Relaxed structures: P4/mmm Sr2Nb5O9(001) on R3m GeTe(11-20)

3 cells of Sr2Nb5O9(001) on 2 of GeTe(11-20), with [100] along [1-10-1]; the film is strained by +5.0% and −3.9% in the plane and −0.1% along its normal. The learned potential PET-MAD placed the film on the substrate, for up to three pairs of terminations. DFT then relaxed up to 6 Å on each side of the interface, with the rest of the substrate held and the rest of the film rigid, and the same atoms of each slab alone.

The interface (22 Ge, 15 Nb, 27 O, 6 Sr and 22 Te atoms), relaxed in r2SCAN+rVV10:
92
Lattice="4.3195 0 0 0.562 12.0039 0 0 0 48" pbc="T T F"
Te 4.105 2.761 7.095
Te 4.386 8.762 7.095
Ge 4.02 0.068 7.365
Ge 4.301 6.07 7.365
Ge 2.08 2.937 8.976
Ge 2.361 8.939 8.976
Te 2.084 5.783 9.169
Te 2.365 11.785 9.169
Ge 4.233 0.078 11.441
Te 4.142 2.795 11.362
Ge 4.514 6.08 11.441
Te 4.423 8.796 11.362
Ge 2.281 2.988 13.426
Te 2.133 5.795 13.426
Ge 2.562 8.99 13.426
Te 2.414 11.797 13.426
Te 4.152 2.794 15.514
Ge 4.582 5.989 15.514
Te 4.433 8.796 15.514
Ge 4.863 11.991 15.514
Ge 2.281 2.988 17.602
Te 2.133 5.795 17.602
Ge 2.562 8.99 17.602
Te 2.414 11.797 17.602
Te 4.152 2.794 19.691
Ge 4.582 5.989 19.691
Te 4.433 8.796 19.691
Ge 4.863 11.991 19.691
Ge 2.281 2.988 21.779
Te 2.133 5.795 21.779
Ge 2.562 8.99 21.779
Te 2.414 11.797 21.779
Ge 4.537 5.989 23.793
Ge 4.789 11.999 23.781
Te 4.118 2.749 23.894
Te 4.458 8.752 23.853
Ge 2.169 2.871 26.022
Te 2.155 5.726 26.008
Ge 2.511 8.893 25.951
Te 2.412 11.744 25.951
Ge 4.444 5.998 27.827
Ge 4.677 11.92 27.77
Te 4.477 8.685 27.919
Te 4.046 2.637 28.028
Sr 2.838 0.82 30.837
Sr 3.069 4.749 30.793
O 1.4 2.91 30.902
O 1.629 6.811 30.887
Sr 3.192 8.807 30.911
O 1.783 10.906 30.875
Nb 1.002 2.869 32.749
Nb 1.196 6.855 32.731
O 1.314 8.872 32.716
Nb 1.367 10.877 32.725
O 0.957 0.877 32.759
O 3.347 2.897 32.788
O 1.155 4.87 32.815
O 3.544 6.892 32.793
O 3.711 10.904 32.777
O 1.284 2.86 34.686
O 1.476 6.909 34.675
O 1.64 10.869 34.67
Sr 3.115 0.838 34.829
Sr 3.289 4.845 34.814
Sr 3.502 8.838 34.836
O 1.08 0.867 36.604
O 3.333 2.867 36.604
O 1.267 4.868 36.604
O 3.521 6.868 36.604
O 1.454 8.869 36.604
O 3.708 10.87 36.604
Nb 1.178 2.868 36.752
Nb 1.365 6.869 36.752
Nb 1.553 10.87 36.752
O 3.244 0.866 38.666
O 3.431 4.867 38.666
O 3.618 8.869 38.666
Nb 1.082 0.865 38.78
Nb 3.331 2.867 38.806
Nb 1.27 4.866 38.78
Nb 3.519 6.868 38.806
Nb 1.457 8.867 38.78
Nb 3.706 10.87 38.806
Nb 1.186 2.875 40.738
Nb 1.373 6.876 40.738
Nb 1.56 10.878 40.738
O 3.329 2.868 40.827
O 3.517 6.87 40.827
O 3.704 10.871 40.827
O 1.073 0.873 40.883
O 1.26 4.875 40.883
O 1.447 8.876 40.883

The strained slab of P4/mmm Sr2Nb5O9(001) alone (15 Nb, 27 O and 6 Sr atoms), relaxed in r2SCAN+rVV10:
48
Lattice="4.3195 0 0 0.562 12.0039 0 0 0 24" pbc="T T F"
O 0.918 2.845 6.982
O 1.105 6.844 6.983
O 1.294 10.845 6.982
Sr 3.538 0.895 7.238
Sr 3.724 4.896 7.238
Sr 3.913 8.898 7.238
O 1.217 0.848 8.853
O 3.327 2.838 8.916
Nb 1.321 2.853 8.892
O 1.402 4.849 8.858
O 3.514 6.839 8.917
Nb 1.507 6.854 8.892
O 1.591 8.851 8.856
O 3.702 10.841 8.916
Nb 1.696 10.856 8.892
O 1.098 2.843 10.818
O 1.284 6.847 10.818
O 1.474 10.848 10.818
Sr 3.278 0.853 11.106
Sr 3.47 4.855 11.104
Sr 3.653 8.856 11.105
O 1.056 0.846 12.764
O 3.309 2.846 12.764
O 1.243 4.847 12.764
O 3.497 6.848 12.764
O 1.43 8.848 12.764
O 3.684 10.849 12.764
Nb 1.154 2.847 12.912
Nb 1.341 6.848 12.912
Nb 1.528 10.849 12.912
O 3.219 0.845 14.826
O 3.407 4.847 14.826
O 3.594 8.848 14.826
Nb 1.058 0.844 14.94
Nb 1.246 4.845 14.94
Nb 1.433 8.847 14.94
Nb 3.307 2.846 14.967
Nb 3.495 6.848 14.967
Nb 3.682 10.849 14.967
Nb 1.162 2.854 16.898
Nb 1.349 6.856 16.898
Nb 1.536 10.857 16.898
O 1.048 0.853 17.043
O 3.305 2.848 16.987
O 1.236 4.854 17.043
O 3.493 6.849 16.987
O 1.423 8.855 17.043
O 3.68 10.85 16.987

The interface (22 Ge, 15 Nb, 27 O, 6 Sr and 22 Te atoms), relaxed in r2SCAN+rVV10:
92
Lattice="4.3195 0 0 0.562 12.0039 0 0 0 48" pbc="T T F"
Te 4.105 2.761 7.086
Te 4.386 8.762 7.086
Ge 4.02 0.068 7.355
Ge 4.301 6.07 7.355
Ge 2.08 2.937 8.966
Ge 2.361 8.939 8.966
Te 2.084 5.783 9.159
Te 2.365 11.785 9.159
Ge 4.233 0.078 11.431
Te 4.142 2.795 11.352
Ge 4.514 6.08 11.431
Te 4.423 8.796 11.352
Ge 2.281 2.988 13.416
Te 2.133 5.795 13.416
Ge 2.562 8.99 13.416
Te 2.414 11.797 13.416
Te 4.152 2.794 15.504
Ge 4.582 5.989 15.504
Te 4.433 8.796 15.504
Ge 4.863 11.991 15.504
Ge 2.281 2.988 17.593
Te 2.133 5.795 17.593
Ge 2.562 8.99 17.593
Te 2.414 11.797 17.593
Te 4.152 2.794 19.681
Ge 4.582 5.989 19.681
Te 4.433 8.796 19.681
Ge 4.863 11.991 19.681
Ge 2.281 2.988 21.769
Te 2.133 5.795 21.769
Ge 2.562 8.99 21.769
Te 2.414 11.797 21.769
Ge 4.207 0.051 23.735
Ge 4.535 6.038 23.834
Te 4.103 2.786 23.876
Te 4.421 8.775 23.851
Te 2.383 11.796 25.931
Ge 2.398 8.962 26.04
Ge 2.072 2.939 26.075
Te 2.065 5.795 26.184
Ge 4.044 0.016 27.753
Te 4.088 2.692 27.956
Ge 4.316 6.125 28.036
Te 4.405 8.846 27.954
O 1.828 1.756 30.827
Nb 3.944 1.758 30.821
Nb 4.202 5.743 30.838
O 2.2 9.733 30.831
Nb 4.322 9.728 30.827
O 4.465 11.74 30.78
O 4.114 3.753 30.861
O 2.044 5.747 30.851
O 4.292 7.734 30.86
Nb 1.852 1.75 32.839
Nb 2.224 9.752 32.843
Nb 4.08 3.738 32.904
Nb 2.036 5.751 32.862
Nb 4.271 7.752 32.901
O 2.289 11.754 32.939
Nb 4.45 11.75 32.853
O 1.922 3.75 32.971
O 2.111 7.752 32.971
Nb 3.974 1.743 34.865
Nb 4.167 5.747 34.876
Nb 4.347 9.753 34.866
O 1.823 1.738 35.049
O 4.468 11.75 35.02
O 4.096 3.744 35.059
O 2.013 5.747 35.065
O 4.281 7.751 35.055
O 2.197 9.759 35.053
Sr 1.97 3.751 36.745
Sr 2.157 7.752 36.745
Sr 2.345 11.753 36.745
O 3.931 1.753 36.975
O 4.118 5.755 36.975
O 4.306 9.756 36.975
O 1.846 1.746 38.88
Nb 4.117 1.756 38.905
O 4.223 3.753 38.925
O 2.033 5.748 38.88
Nb 4.304 5.757 38.905
O 4.411 7.754 38.925
O 2.22 9.749 38.88
Nb 4.492 9.759 38.905
O 4.598 11.755 38.925
Sr 2.246 3.811 40.552
Sr 2.434 7.812 40.552
Sr 2.621 11.813 40.552
O 3.732 1.74 40.834
O 3.919 5.742 40.834
O 4.106 9.743 40.834

The strained slab of P4/mmm Sr2Nb5O9(001) alone (15 Nb, 27 O and 6 Sr atoms), relaxed in r2SCAN+rVV10:
48
Lattice="4.3195 0 0 0.562 12.0039 0 0 0 24" pbc="T T F"
O 1.823 1.77 7.046
O 4.079 3.77 7.002
O 2.01 5.771 7.046
O 4.266 7.771 7.002
O 2.197 9.772 7.046
O 4.454 11.772 7.002
Nb 3.98 1.769 7.124
Nb 4.168 5.771 7.124
Nb 4.355 9.772 7.124
Nb 1.829 1.77 9.064
Nb 4.077 3.769 9.077
Nb 2.017 5.771 9.064
Nb 4.264 7.77 9.077
Nb 2.204 9.773 9.064
Nb 4.452 11.772 9.077
O 1.916 3.771 9.169
O 2.103 7.772 9.169
O 2.29 11.774 9.169
Nb 3.974 1.77 11.086
Nb 4.161 5.771 11.086
Nb 4.349 9.772 11.086
O 4.078 3.77 11.232
O 4.266 7.772 11.232
O 4.453 11.773 11.232
O 1.817 1.769 11.262
O 2.004 5.771 11.262
O 2.191 9.772 11.262
Sr 1.97 3.772 12.946
Sr 2.157 7.774 12.946
Sr 2.345 11.775 12.946
O 3.931 1.775 13.175
O 4.118 5.776 13.175
O 4.306 9.777 13.175
O 1.846 1.768 15.081
Nb 4.117 1.778 15.106
O 4.223 3.774 15.126
O 2.033 5.769 15.081
Nb 4.304 5.779 15.106
O 4.411 7.776 15.126
O 2.22 9.77 15.081
Nb 4.491 9.78 15.106
O 4.598 11.777 15.126
Sr 2.246 3.832 16.753
Sr 2.434 7.834 16.753
Sr 2.621 11.835 16.753
O 3.731 1.762 17.035
O 3.919 5.763 17.035
O 4.106 9.764 17.035
